Relaxed structures: CsCo2P2

A uniaxial stress strained CsCo2P2 along [001]. Positive strain is tensile. The atoms and the rest of the lattice relaxed, so that the only stress is the imposed one.

CsCo2P2 (I4/mmm), relaxed in GAM (VASP):
{"group": "I4/mmm", "cell": {"a": 3.71, "c": 14.796}, "sites": [["Co", "4d", 0, 0.5, 0.25], ["Cs", "2a", 0, 0, 0], ["P", "4e", 0, 0, 0.3272]]}

CsCo2P2 (I4/mmm), relaxed in HSE06 (our DFT code):
{"group": "I4/mmm", "cell": {"a": 3.647, "c": 14.458}, "sites": [["Co", "4d", 0, 0.5, 0.25], ["Cs", "2a", 0, 0, 0], ["P", "4e", 0, 0, 0.3303]]}

CsCo2P2 (I4/mmm), -1.6% uniaxial strain along [001], relaxed in r2SCAN (our DFT code):
{"group": "I4/mmm", "cell": {"a": 3.679, "c": 14.362}, "sites": [["Co", "4d", 0, 0.5, 0.25], ["Cs", "2a", 0, 0, 0], ["P", "4e", 0, 0, 0.3316]]}

CsCo2P2 (I4/mmm), -1.6% uniaxial strain along [001], relaxed in PBEsol (our DFT code):
{"group": "I4/mmm", "cell": {"a": 3.65, "c": 14.06}, "sites": [["Co", "4d", 0, 0.5, 0.25], ["Cs", "2a", 0, 0, 0], ["P", "4e", 0, 0, 0.3342]]}

CsCo2P2 (I4/mmm), -1.6% uniaxial strain along [001], relaxed in GAM (VASP):
{"group": "I4/mmm", "cell": {"a": 3.721, "c": 14.559}, "sites": [["Co", "4d", 0, 0.5, 0.25], ["Cs", "2a", 0, 0, 0], ["P", "4e", 0, 0, 0.3277]]}

CsCo2P2 (I4/mmm), -1.6% uniaxial strain along [001], relaxed in HSE06 (our DFT code):
{"group": "I4/mmm", "cell": {"a": 3.654, "c": 14.227}, "sites": [["Co", "4d", 0, 0.5, 0.25], ["Cs", "2a", 0, 0, 0], ["P", "4e", 0, 0, 0.3311]]}

CsCo2P2 (I4/mmm), -0.8% uniaxial strain along [001], relaxed in r2SCAN (our DFT code):
{"group": "I4/mmm", "cell": {"a": 3.674, "c": 14.479}, "sites": [["Co", "4d", 0, 0.5, 0.25], ["Cs", "2a", 0, 0, 0], ["P", "4e", 0, 0, 0.3313]]}

CsCo2P2 (I4/mmm), -0.8% uniaxial strain along [001], relaxed in PBEsol (our DFT code):
{"group": "I4/mmm", "cell": {"a": 3.645, "c": 14.175}, "sites": [["Co", "4d", 0, 0.5, 0.25], ["Cs", "2a", 0, 0, 0], ["P", "4e", 0, 0, 0.3339]]}

CsCo2P2 (I4/mmm), -0.8% uniaxial strain along [001], relaxed in GAM (VASP):
{"group": "I4/mmm", "cell": {"a": 3.716, "c": 14.678}, "sites": [["Co", "4d", 0, 0.5, 0.25], ["Cs", "2a", 0, 0, 0], ["P", "4e", 0, 0, 0.3275]]}

CsCo2P2 (I4/mmm), -0.8% uniaxial strain along [001], relaxed in HSE06 (our DFT code):
{"group": "I4/mmm", "cell": {"a": 3.651, "c": 14.342}, "sites": [["Co", "4d", 0, 0.5, 0.25], ["Cs", "2a", 0, 0, 0], ["P", "4e", 0, 0, 0.3307]]}

CsCo2P2 (I4/mmm), +0.8% uniaxial strain along [001], relaxed in r2SCAN (our DFT code):
{"group": "I4/mmm", "cell": {"a": 3.665, "c": 14.712}, "sites": [["Co", "4d", 0, 0.5, 0.25], ["Cs", "2a", 0, 0, 0], ["P", "4e", 0, 0, 0.3306]]}

CsCo2P2 (I4/mmm), +0.8% uniaxial strain along [001], relaxed in PBEsol (our DFT code):
{"group": "I4/mmm", "cell": {"a": 3.635, "c": 14.403}, "sites": [["Co", "4d", 0, 0.5, 0.25], ["Cs", "2a", 0, 0, 0], ["P", "4e", 0, 0, 0.3332]]}

CsCo2P2 (I4/mmm), +0.8% uniaxial strain along [001], relaxed in GAM (VASP):
{"group": "I4/mmm", "cell": {"a": 3.705, "c": 14.914}, "sites": [["Co", "4d", 0, 0.5, 0.25], ["Cs", "2a", 0, 0, 0], ["P", "4e", 0, 0, 0.327]]}

CsCo2P2 (I4/mmm), +0.8% uniaxial strain along [001], relaxed in HSE06 (our DFT code):
{"group": "I4/mmm", "cell": {"a": 3.644, "c": 14.574}, "sites": [["Co", "4d", 0, 0.5, 0.25], ["Cs", "2a", 0, 0, 0], ["P", "4e", 0, 0, 0.3299]]}

CsCo2P2 (I4/mmm), +1.6% uniaxial strain along [001], relaxed in r2SCAN (our DFT code):
{"group": "I4/mmm", "cell": {"a": 3.661, "c": 14.829}, "sites": [["Co", "4d", 0, 0.5, 0.25], ["Cs", "2a", 0, 0, 0], ["P", "4e", 0, 0, 0.3303]]}

CsCo2P2 (I4/mmm), +1.6% uniaxial strain along [001], relaxed in PBEsol (our DFT code):
{"group": "I4/mmm", "cell": {"a": 3.631, "c": 14.518}, "sites": [["Co", "4d", 0, 0.5, 0.25], ["Cs", "2a", 0, 0, 0], ["P", "4e", 0, 0, 0.3328]]}

CsCo2P2 (I4/mmm), +1.6% uniaxial strain along [001], relaxed in GAM (VASP):
{"group": "I4/mmm", "cell": {"a": 3.7, "c": 15.033}, "sites": [["Co", "4d", 0, 0.5, 0.25], ["Cs", "2a", 0, 0, 0], ["P", "4e", 0, 0, 0.3267]]}

CsCo2P2 (I4/mmm), +1.6% uniaxial strain along [001], relaxed in HSE06 (our DFT code):
{"group": "I4/mmm", "cell": {"a": 3.64, "c": 14.689}, "sites": [["Co", "4d", 0, 0.5, 0.25], ["Cs", "2a", 0, 0, 0], ["P", "4e", 0, 0, 0.3295]]}

CsCo2P2 (I4/mmm), +1.6% uniaxial strain along [001], other dimensions held, relaxed in r2SCAN (our DFT code):
{"group": "I4/mmm", "cell": {"a": 3.669, "c": 14.829}, "sites": [["Co", "4d", 0, 0.5, 0.25], ["Cs", "2a", 0, 0, 0], ["P", "4e", 0, 0, 0.33]]}

CsCo2P2 (I4/mmm), +1.6% uniaxial strain along [001], other dimensions held, relaxed in PBEsol (our DFT code):
{"group": "I4/mmm", "cell": {"a": 3.64, "c": 14.518}, "sites": [["Co", "4d", 0, 0.5, 0.25], ["Cs", "2a", 0, 0, 0], ["P", "4e", 0, 0, 0.3325]]}

CsCo2P2 (I4/mmm), +1.6% uniaxial strain along [001], other dimensions held, relaxed in GAM (VASP):
{"group": "I4/mmm", "cell": {"a": 3.71, "c": 15.033}, "sites": [["Co", "4d", 0, 0.5, 0.25], ["Cs", "2a", 0, 0, 0], ["P", "4e", 0, 0, 0.3263]]}

CsCo2P2 (I4/mmm), +1.6% uniaxial strain along [001], other dimensions held, relaxed in HSE06 (our DFT code):
{"group": "I4/mmm", "cell": {"a": 3.647, "c": 14.689}, "sites": [["Co", "4d", 0, 0.5, 0.25], ["Cs", "2a", 0, 0, 0], ["P", "4e", 0, 0, 0.3293]]}
